Relaxed structures: Li2O

A uniaxial stress strained Li2O along [001]. Positive strain is tensile. The atoms and the rest of the lattice relaxed, so that the only stress is the imposed one.

Li2O (Pnma), -1.5% uniaxial strain along [001], relaxed in HSE06 (VASP):
{"group": "Pnma", "cell": {"a": 5.061, "b": 3.091, "c": 5.727}, "sites": [["Li", "4c", 0.013, 0.25, 0.8389], ["Li", "4c", 0.142, 0.25, 0.4204], ["O", "4c", 0.2448, 0.75, 0.5995]]}

Li2O (Pnma), -1.5% uniaxial strain along [001], relaxed in PBEsol (VASP):
{"group": "Pnma", "cell": {"a": 5.082, "b": 3.102, "c": 5.747}, "sites": [["Li", "4c", 0.0146, 0.25, 0.8382], ["Li", "4c", 0.1423, 0.25, 0.4207], ["O", "4c", 0.2443, 0.75, 0.6003]]}

Li2O (Pnma), -1.5% uniaxial strain along [001], relaxed in r2SCAN (VASP):
{"group": "Pnma", "cell": {"a": 5.067, "b": 3.099, "c": 5.732}, "sites": [["Li", "4c", 0.0153, 0.25, 0.8382], ["Li", "4c", 0.1417, 0.25, 0.4203], ["O", "4c", 0.2448, 0.75, 0.5999]]}

Li2O (Pnma), -0.75% uniaxial strain along [001], relaxed in HSE06 (VASP):
{"group": "Pnma", "cell": {"a": 5.053, "b": 3.089, "c": 5.771}, "sites": [["Li", "4c", 0.0109, 0.25, 0.8407], ["Li", "4c", 0.141, 0.25, 0.4196], ["O", "4c", 0.2458, 0.75, 0.5991]]}

Li2O (Pnma), -0.75% uniaxial strain along [001], relaxed in PBEsol (VASP):
{"group": "Pnma", "cell": {"a": 5.073, "b": 3.098, "c": 5.791}, "sites": [["Li", "4c", 0.0134, 0.25, 0.8392], ["Li", "4c", 0.1419, 0.25, 0.4206], ["O", "4c", 0.2451, 0.75, 0.6005]]}

Li2O (Pnma), -0.75% uniaxial strain along [001], relaxed in r2SCAN (VASP):
{"group": "Pnma", "cell": {"a": 5.056, "b": 3.098, "c": 5.776}, "sites": [["Li", "4c", 0.011, 0.25, 0.8401], ["Li", "4c", 0.1412, 0.25, 0.4195], ["O", "4c", 0.246, 0.75, 0.599]]}

Li2O (Pnma), +0.75% uniaxial strain along [001], relaxed in HSE06 (VASP):
{"group": "Pnma", "cell": {"a": 5.038, "b": 3.081, "c": 5.858}, "sites": [["Li", "4c", 0.0077, 0.25, 0.8429], ["Li", "4c", 0.1403, 0.25, 0.4195], ["O", "4c", 0.2474, 0.75, 0.5992]]}

Li2O (Pnma), +0.75% uniaxial strain along [001], relaxed in PBEsol (VASP):
{"group": "Pnma", "cell": {"a": 5.058, "b": 3.09, "c": 5.878}, "sites": [["Li", "4c", 0.0108, 0.25, 0.8411], ["Li", "4c", 0.1412, 0.25, 0.4205], ["O", "4c", 0.2466, 0.75, 0.6007]]}

Li2O (Pnma), +0.75% uniaxial strain along [001], relaxed in r2SCAN (VASP):
{"group": "Pnma", "cell": {"a": 5.04, "b": 3.08, "c": 5.863}, "sites": [["Li", "4c", 0.0106, 0.25, 0.8412], ["Li", "4c", 0.1411, 0.25, 0.42], ["O", "4c", 0.2473, 0.75, 0.6]]}

Li2O (Pnma), +1.5% uniaxial strain along [001], relaxed in HSE06 (VASP):
{"group": "Pnma", "cell": {"a": 5.03, "b": 3.08, "c": 5.901}, "sites": [["Li", "4c", 0.0062, 0.25, 0.8439], ["Li", "4c", 0.1397, 0.25, 0.4193], ["O", "4c", 0.248, 0.75, 0.5991]]}

Li2O (Pnma), +1.5% uniaxial strain along [001], relaxed in PBEsol (VASP):
{"group": "Pnma", "cell": {"a": 5.05, "b": 3.087, "c": 5.922}, "sites": [["Li", "4c", 0.0093, 0.25, 0.8422], ["Li", "4c", 0.1407, 0.25, 0.4202], ["O", "4c", 0.2473, 0.75, 0.6006]]}

Li2O (Pnma), +1.5% uniaxial strain along [001], relaxed in r2SCAN (VASP):
{"group": "Pnma", "cell": {"a": 5.031, "b": 3.086, "c": 5.907}, "sites": [["Li", "4c", 0.0057, 0.25, 0.8436], ["Li", "4c", 0.1409, 0.25, 0.4188], ["O", "4c", 0.2482, 0.75, 0.5988]]}

Li2O (Pnma), +1.5% uniaxial strain along [001], other dimensions held, relaxed in HSE06 (VASP):
{"group": "Pnma", "cell": {"a": 5.045, "b": 3.085, "c": 5.901}, "sites": [["Li", "4c", 0.0061, 0.25, 0.8443], ["Li", "4c", 0.1396, 0.25, 0.4192], ["O", "4c", 0.248, 0.75, 0.5988]]}

Li2O (Pnma), +1.5% uniaxial strain along [001], other dimensions held, relaxed in PBEsol (VASP):
{"group": "Pnma", "cell": {"a": 5.065, "b": 3.093, "c": 5.922}, "sites": [["Li", "4c", 0.0092, 0.25, 0.8424], ["Li", "4c", 0.1406, 0.25, 0.4201], ["O", "4c", 0.2473, 0.75, 0.6003]]}

Li2O (Pnma), +1.5% uniaxial strain along [001], other dimensions held, relaxed in r2SCAN (VASP):
{"group": "Pnma", "cell": {"a": 5.046, "b": 3.092, "c": 5.907}, "sites": [["Li", "4c", 0.0048, 0.25, 0.8449], ["Li", "4c", 0.1401, 0.25, 0.4184], ["O", "4c", 0.2484, 0.75, 0.5982]]}
